Relaxed structures: I4/mmm In(110) on P63/mmc CrSb(10-10)

8 cells of In(110) on 4 of CrSb(10-10), with [1-11] along [1-21-3]; the film is strained by +3.9% and −0.2% in the plane and −3.0% along its normal. The learned potential PET-MAD placed the film on the substrate, for up to three pairs of terminations. DFT then relaxed up to 6 Å on each side of the interface, with the rest of the substrate held and the rest of the film rigid, and the same atoms of each slab alone.

The interface (Cr32In40Sb32), relaxed in r2SCAN+rVV10:
104
Lattice="4.1609 5.5009 0 -12.4828 5.5009 0 0 0 38.4" pbc="T T F"
Sb 0 1.375 7.097
Sb -8.322 6.876 7.097
Sb -4.161 6.876 7.097
Sb 0 6.876 7.097
Cr -6.241 2.75 8.298
Cr -2.08 2.751 8.298
Cr 2.081 2.751 8.298
Cr -10.402 5.501 8.298
Cr -6.241 5.501 8.298
Cr -2.08 5.501 8.298
Cr 2.081 5.501 8.298
Cr -6.241 8.251 8.298
Sb -8.322 4.126 9.499
Sb -4.161 4.126 9.499
Sb 0 4.126 9.499
Sb -8.322 9.627 9.499
Sb -2.08 1.375 10.7
Sb -10.402 6.876 10.7
Sb -6.241 6.876 10.7
Sb -2.08 6.876 10.7
Cr 0 0 11.902
Cr -4.161 2.751 11.902
Cr 0 2.751 11.902
Cr -8.322 5.501 11.902
Cr -4.161 5.501 11.902
Cr 0 5.501 11.902
Cr -8.322 8.251 11.902
Cr -4.161 8.251 11.902
Sb -6.241 4.126 13.103
Sb -2.08 4.126 13.103
Sb 2.081 4.126 13.103
Sb -6.241 9.627 13.103
Sb 0 1.375 14.304
Sb -8.322 6.876 14.304
Sb -4.161 6.876 14.304
Sb 0 6.876 14.304
Cr -2.079 2.741 15.491
Cr -10.398 5.507 15.504
Cr -6.241 5.506 15.495
Cr -2.082 5.51 15.493
Cr 2.084 5.507 15.499
Cr -10.398 8.244 15.503
Cr -2.084 8.247 15.495
Cr -6.244 8.25 15.499
Sb -8.319 4.124 16.698
Sb -4.159 4.125 16.668
Sb -0.003 4.121 16.668
Sb -8.32 9.632 16.702
Sb -2.073 1.377 17.898
Sb -10.4 6.876 17.906
Sb -6.234 6.874 17.884
Sb -2.078 6.885 17.894
Cr -0.011 0.011 19.122
Cr -4.139 2.757 19.069
Cr 0.007 2.763 19.093
Cr -8.293 5.51 19.123
Cr -4.15 5.493 19.088
Cr -0.009 5.481 19.05
Cr -4.172 8.244 19.123
Cr -8.316 8.255 19.122
Sb -6.227 4.026 20.384
Sb -2.073 4.107 20.392
Sb 2.08 4.178 20.381
Sb -6.23 9.705 20.381
In -6.336 6.819 21.396
In 0.141 6.771 21.519
In -3.21 6.876 21.546
In -9.476 6.959 21.488
In -0.394 1.404 21.614
In -4.112 4.147 22.892
In 0.859 4.118 23.174
In -5.951 9.555 23.386
In -2.253 1.431 24.005
In -1.477 7.236 24.028
In -7.846 7.114 24.146
In -7.239 4.197 24.291
In -10.981 6.915 24.253
In -8.834 9.965 24.417
In -4.711 6.742 24.471
In -1.691 4.301 24.807
In -1.484 1.887 26.889
In -4.084 3.95 26.889
In 0.597 4.637 26.889
In -11.366 5.325 26.889
In -6.685 6.013 26.889
In -2.004 6.7 26.889
In -9.286 8.075 26.889
In -4.604 8.763 26.889
In 0.858 2.225 29.154
In -6.424 3.601 29.154
In -1.743 4.288 29.154
In 2.938 4.976 29.154
In -9.024 5.663 29.154
In -4.343 6.351 29.154
In 0.338 7.039 29.154
In -6.944 8.414 29.154
In -1.483 1.886 31.42
In -4.083 3.948 31.42
In 0.598 4.636 31.42
In -11.365 5.324 31.42
In -6.684 6.011 31.42
In -2.003 6.699 31.42
In -9.284 8.074 31.42
In -4.603 8.762 31.42

The strained slab of I4/mmm In(110) alone (In40), relaxed in r2SCAN+rVV10:
40
Lattice="4.1609 5.5009 0 -12.4828 5.5009 0 0 0 22.4" pbc="T T F"
In -1.458 1.9 6.524
In -4.063 3.958 6.523
In 0.612 4.648 6.524
In -11.35 5.329 6.522
In -6.668 6.026 6.529
In -2.003 6.693 6.521
In -9.26 8.103 6.525
In -4.596 8.76 6.529
In 0.89 2.236 8.847
In -6.407 3.597 8.844
In -9.004 5.672 8.845
In 0.352 7.046 8.841
In -1.719 4.291 8.859
In 2.958 4.998 8.855
In -4.329 6.348 8.858
In -6.924 8.426 8.861
In -1.448 1.877 11.213
In -4.048 3.939 11.213
In 0.633 4.627 11.213
In -11.33 5.315 11.213
In -6.649 6.002 11.213
In -1.968 6.69 11.213
In -9.249 8.065 11.213
In -4.568 8.753 11.213
In 0.894 2.215 13.478
In -6.388 3.59 13.478
In -1.707 4.278 13.478
In 2.974 4.965 13.478
In -8.988 5.653 13.478
In -4.307 6.341 13.478
In 0.374 7.028 13.478
In -6.908 8.404 13.478
In -1.446 1.875 15.744
In -4.047 3.938 15.744
In 0.634 4.626 15.744
In -11.329 5.313 15.744
In -6.647 6.001 15.744
In -1.966 6.689 15.744
In -9.248 8.064 15.744
In -4.567 8.751 15.744
